Relaxed structures: P21/c Ca3WO6(010) on Fd-3m Ge(110)

1 cell of Ca3WO6(010) on 2 of Ge(110), with [100] along [001]; the film is strained by +2.6% and +0.4% in the plane and −1.1% along its normal. The learned potential PET-MAD placed the film on the substrate, for up to three pairs of terminations. DFT then relaxed up to 6 Å on each side of the interface, with the rest of the substrate held and the rest of the film rigid, and the same atoms of each slab alone.

The interface (21 Ca, 44 Ge, 4 H, 42 O and 7 W atoms), relaxed in r2SCAN+rVV10:
118
Lattice="0 5.658 0 -8.0016 0 0 0 0 56" pbc="T T F"
H -7.991 1.942 6.981
H -3.99 1.942 6.981
H -6 5.136 6.977
H -1.999 5.136 6.977
Ge -7.998 2.852 8.223
Ge -3.997 2.852 8.223
Ge -5.997 4.229 8.223
Ge -1.997 4.229 8.223
Ge -5.998 0.001 10.194
Ge -1.997 0.001 10.194
Ge -7.998 1.418 10.194
Ge -3.997 1.418 10.194
Ge -8 2.829 12.196
Ge -3.999 2.829 12.196
Ge -5.999 4.246 12.196
Ge -1.998 4.246 12.196
Ge -6.001 0 14.197
Ge -2 0 14.197
Ge -4.001 1.415 14.197
Ge 0 1.415 14.197
Ge -4.001 2.829 16.197
Ge 0 2.829 16.197
Ge -6.001 4.244 16.197
Ge -2 4.244 16.197
Ge -6.001 0 18.198
Ge -2 0 18.198
Ge -4.001 1.415 18.198
Ge 0 1.415 18.198
Ge -4.001 2.829 20.198
Ge 0 2.829 20.198
Ge -6.001 4.244 20.198
Ge -2 4.244 20.198
Ge -6.001 0 22.198
Ge -2 0 22.198
Ge -4.001 1.415 22.198
Ge 0 1.415 22.198
Ge -4.018 2.812 24.212
Ge -7.988 2.85 24.175
Ge -2.018 4.226 24.186
Ge -5.988 4.263 24.227
Ge -2.007 0.042 26.134
Ge -0.009 1.433 26.149
Ge -6.01 0.021 26.264
Ge -4.001 1.46 26.263
Ge -6.065 3.968 28.089
Ge -1.901 4.234 28.069
Ge -0.084 2.536 28.304
Ge -3.934 2.718 28.387
O -1.763 5.201 29.671
O -6.084 4.766 29.97
Ca -3.82 0.326 30.41
Ca -7.976 0.578 30.755
Ca -1.895 3.279 30.885
O -7.657 2.962 31.198
W -5.865 3.375 31.296
O -4.027 3.911 31.416
O -5.453 1.594 31.565
O -2.289 1.311 32.034
O -1.518 4.488 32.824
O -6.077 4.117 32.93
O -7.959 1.059 33.344
W -1.746 0.514 33.684
Ca -5.775 0.6 33.74
Ca -3.64 3.466 33.67
O -3.587 0.028 34.081
Ca -7.957 3.364 34.082
O -2.05 2.147 34.699
O -5.167 2.388 35.061
O -1.217 5.26 35.349
O -6.181 4.94 35.605
Ca -3.793 0.617 36.306
O -7.56 2.717 36.326
W -5.763 3.364 36.621
Ca -1.761 3.368 36.622
Ca -7.726 0.458 36.938
O -3.966 4.014 36.916
O -5.348 1.79 37.638
O -2.312 1.479 37.899
O -6.31 4.302 38.221
O -1.347 4.621 38.48
O -7.966 1.183 39.202
Ca -3.726 3.287 39.18
Ca -5.76 0.535 39.496
W -1.761 0.538 39.497
Ca -7.798 3.447 39.814
O -3.558 5.548 39.792
O -2.175 2.113 40.512
O -5.213 2.426 40.771
O -1.217 5.26 41.099
O -6.181 4.94 41.354
Ca -3.793 0.617 42.055
O -7.56 2.717 42.076
W -5.763 3.364 42.371
Ca -1.761 3.368 42.372
Ca -7.726 0.458 42.687
O -3.966 4.014 42.665
O -5.348 1.79 43.387
O -2.312 1.479 43.648
O -6.31 4.302 43.971
O -1.395 4.644 44.176
Ca -3.549 3.341 44.845
O -7.923 1.149 44.983
Ca -5.723 0.47 45.258
W -1.754 0.549 45.289
Ca -7.948 3.432 45.499
O -3.534 5.59 45.628
O -2.055 2.182 46.238
O -5.197 2.533 46.245
O -1.175 5.188 46.766
O -6.059 5.078 47.35
O -7.519 3.016 47.821
W -5.606 3.277 47.828
Ca -3.668 0.509 48.086
Ca -7.793 0.744 48.273
Ca -1.783 3.258 48.318
O -3.977 3.929 48.448
O -5.534 1.821 48.919
O -1.806 1.206 49.018

The strained slab of P21/c Ca3WO6(010) alone (21 Ca, 42 O and 7 W atoms), relaxed in r2SCAN+rVV10:
70
Lattice="0 5.658 0 -8.0016 0 0 0 0 33.6" pbc="T T F"
O -1.735 5.556 7.294
O -6.006 4.96 7.384
O -7.561 2.839 7.854
Ca -3.75 0.372 8.008
Ca -1.756 3.512 7.977
Ca -7.88 0.595 8.225
W -5.936 3.499 8.469
O -4.021 3.761 8.467
O -5.475 1.703 8.962
O -2.363 1.585 9.526
O -6.346 4.243 10.049
O -1.47 4.586 10.06
O -0.001 1.181 10.673
Ca -3.59 3.335 10.789
Ca -5.816 0.646 11.046
W -1.786 0.566 11.007
O -3.616 5.62 11.305
Ca -7.991 3.436 11.454
O -2.135 2.133 12.111
O -5.194 2.454 12.333
O -1.238 5.296 12.652
O -6.201 4.976 12.908
Ca -3.814 0.654 13.608
O -7.58 2.754 13.629
W -5.783 3.401 13.924
Ca -1.782 3.405 13.925
Ca -7.746 0.494 14.241
O -3.987 4.051 14.218
O -5.369 1.826 14.941
O -2.332 1.516 15.202
O -6.33 4.339 15.524
O -1.367 4.657 15.782
O -7.986 1.22 16.505
Ca -3.747 3.324 16.483
Ca -5.78 0.572 16.799
W -1.782 0.575 16.799
Ca -7.818 3.484 17.116
O -3.578 5.584 17.095
O -2.195 2.15 17.815
O -5.233 2.463 18.074
O -1.238 5.296 18.401
O -6.201 4.976 18.657
Ca -3.814 0.654 19.358
O -7.58 2.754 19.378
W -5.783 3.401 19.673
Ca -1.782 3.405 19.674
Ca -7.746 0.494 19.99
O -3.987 4.051 19.968
O -5.369 1.826 20.69
O -2.332 1.516 20.951
O -6.33 4.339 21.273
O -1.416 4.681 21.479
Ca -3.57 3.377 22.147
O -7.944 1.186 22.286
Ca -5.743 0.506 22.561
W -1.774 0.586 22.592
Ca -7.968 3.469 22.802
O -3.555 5.627 22.931
O -2.075 2.219 23.541
O -5.218 2.57 23.548
O -1.195 5.224 24.069
O -6.08 5.114 24.653
O -7.539 3.052 25.123
W -5.626 3.314 25.131
Ca -3.688 0.546 25.389
Ca -7.814 0.78 25.575
Ca -1.804 3.295 25.621
O -3.997 3.965 25.751
O -5.554 1.858 26.221
O -1.826 1.243 26.321

The interface (21 Ca, 44 Ge, 4 H, 42 O and 7 W atoms), relaxed in r2SCAN+rVV10:
118
Lattice="0 5.658 0 -8.0016 0 0 0 0 56" pbc="T T F"
H -6 5.136 6.748
H -1.999 5.136 6.748
H -7.991 1.942 6.752
H -3.99 1.942 6.752
Ge -7.998 2.852 7.994
Ge -3.997 2.852 7.994
Ge -5.997 4.229 7.994
Ge -1.997 4.229 7.994
Ge -5.998 0.001 9.965
Ge -1.997 0.001 9.965
Ge -7.998 1.418 9.965
Ge -3.997 1.418 9.965
Ge -8 2.829 11.968
Ge -3.999 2.829 11.968
Ge -5.999 4.246 11.967
Ge -1.998 4.246 11.967
Ge -6.001 0 13.968
Ge -2 0 13.968
Ge -4.001 1.415 13.968
Ge 0 1.415 13.968
Ge -4.001 2.829 15.969
Ge 0 2.829 15.969
Ge -6.001 4.244 15.969
Ge -2 4.244 15.969
Ge -6.001 0 17.969
Ge -2 0 17.969
Ge -4.001 1.415 17.969
Ge 0 1.415 17.969
Ge -4.001 2.829 19.969
Ge 0 2.829 19.969
Ge -6.001 4.244 19.969
Ge -2 4.244 19.969
Ge -6.001 0 21.97
Ge -2 0 21.97
Ge -4.001 1.415 21.97
Ge 0 1.415 21.97
Ge -2.001 4.218 23.949
Ge -7.984 2.827 23.967
Ge -4.021 2.819 23.998
Ge -6.005 4.255 23.97
Ge -1.96 0.081 25.863
Ge -4.048 1.342 25.988
Ge -7.967 1.469 26.001
Ge -6.034 5.581 26.022
Ge -1.969 4.201 27.721
Ge -4.049 2.926 27.867
Ge -7.922 2.678 28.139
Ge -6.126 4.355 28.153
O -2.448 5.229 29.269
O -3.555 2.221 29.603
Ca -7.158 0.573 30.45
O -4.909 0.085 30.723
W -3.137 0.621 30.695
Ca -1.39 3.421 30.686
O -1.31 1.227 31.029
Ca -5.043 3.443 31.045
O -7.647 4.444 31.869
O -2.743 4.811 31.858
O -3.569 1.787 32.213
O -6.665 1.97 32.347
Ca -1.079 0.559 33.192
O -5.321 4.124 33.26
W -7.117 3.475 33.483
Ca -3.145 3.504 33.61
Ca -5.128 0.744 33.681
O -0.911 2.835 33.74
O -7.549 5.037 34.493
O -2.531 5.349 34.785
O -6.584 2.511 35.078
O -3.546 2.191 35.334
Ca -1.159 3.527 36.034
O -4.925 5.626 36.055
Ca -7.128 0.619 36.351
W -3.128 0.616 36.35
O -1.332 1.265 36.644
Ca -5.091 3.367 36.667
O -2.714 4.699 37.367
O -7.679 4.389 37.628
O -3.675 1.554 37.95
O -6.714 1.872 38.208
Ca -1.092 0.538 38.909
O -5.331 4.093 38.93
W -7.128 3.448 39.225
Ca -3.125 3.445 39.225
Ca -5.163 0.699 39.542
O -0.923 2.799 39.521
O -7.542 5.023 40.241
O -2.578 5.336 40.5
O -6.584 2.511 40.827
O -3.546 2.191 41.083
Ca -1.159 3.527 41.784
O -4.925 5.626 41.804
Ca -7.128 0.619 42.1
W -3.128 0.616 42.099
O -1.332 1.265 42.394
Ca -5.091 3.367 42.416
O -2.714 4.699 43.116
O -7.679 4.389 43.377
O -3.675 1.554 43.699
O -6.664 1.869 44.05
Ca -1.251 0.501 44.707
O -5.373 4.097 44.711
Ca -3.159 3.425 44.891
W -7.154 3.442 44.979
O -0.941 2.749 45.186
Ca -4.942 0.631 45.354
O -7.727 4.997 46.037
O -2.778 5.25 46.191
O -3.483 2.146 46.683
O -6.676 2.684 46.734
Ca -1.418 3.493 47.326
O -5.07 0.026 47.58
Ca -7.199 0.747 47.666
W -3.148 0.648 48.006
Ca -4.732 3.472 47.963
O -1.359 1.273 48.087
O -2.821 4.66 48.752
O -3.901 1.681 49.246

The strained slab of P21/c Ca3WO6(010) alone (21 Ca, 42 O and 7 W atoms), relaxed in r2SCAN+rVV10:
70
Lattice="0 5.658 0 -8.0016 0 0 0 0 33.6" pbc="T T F"
O -2.393 5.195 6.791
O -3.45 2.214 7.29
W -3.135 0.566 8.043
O -4.923 5.605 7.969
Ca -1.545 3.401 8.057
Ca -7.098 0.476 8.332
O -1.217 1.192 8.469
Ca -4.858 3.378 8.702
O -7.603 4.196 9.281
O -2.789 4.723 9.353
O -3.511 1.616 9.851
O -6.569 1.874 9.977
Ca -1.332 0.58 10.685
O -5.332 4.107 10.84
W -7.127 3.428 11.041
Ca -3.123 3.443 11.141
Ca -5.06 0.71 11.313
O -0.906 2.781 11.314
O -7.603 5.018 11.952
O -2.581 5.291 12.365
O -6.606 2.48 12.644
O -3.568 2.161 12.9
Ca -1.181 3.496 13.601
O -4.947 5.596 13.621
Ca -7.15 0.589 13.917
W -3.15 0.585 13.916
O -1.354 1.235 14.211
Ca -5.113 3.336 14.233
O -2.736 4.668 14.933
O -7.701 4.358 15.194
O -3.697 1.523 15.516
O -6.736 1.842 15.775
Ca -1.114 0.508 16.475
O -5.353 4.062 16.497
W -7.15 3.417 16.792
Ca -3.147 3.414 16.791
Ca -5.185 0.668 17.109
O -0.945 2.768 17.087
O -7.564 4.992 17.808
O -2.6 5.305 18.066
O -6.606 2.48 18.394
O -3.568 2.161 18.649
Ca -1.181 3.496 19.35
O -4.947 5.596 19.371
Ca -7.15 0.589 19.667
W -3.15 0.585 19.666
O -1.354 1.235 19.96
Ca -5.113 3.336 19.982
O -2.736 4.668 20.682
O -7.701 4.358 20.943
O -3.697 1.523 21.266
O -6.686 1.839 21.616
Ca -1.273 0.471 22.273
O -5.395 4.067 22.278
W -7.176 3.412 22.546
Ca -3.181 3.394 22.457
O -0.963 2.719 22.752
Ca -4.964 0.6 22.92
O -7.749 4.966 23.603
O -2.8 5.219 23.757
O -3.505 2.115 24.249
O -6.698 2.654 24.301
Ca -1.44 3.462 24.892
O -5.092 5.653 25.147
Ca -7.221 0.717 25.233
Ca -4.754 3.441 25.529
W -3.17 0.618 25.573
O -1.381 1.243 25.654
O -2.844 4.629 26.318
O -3.923 1.651 26.813
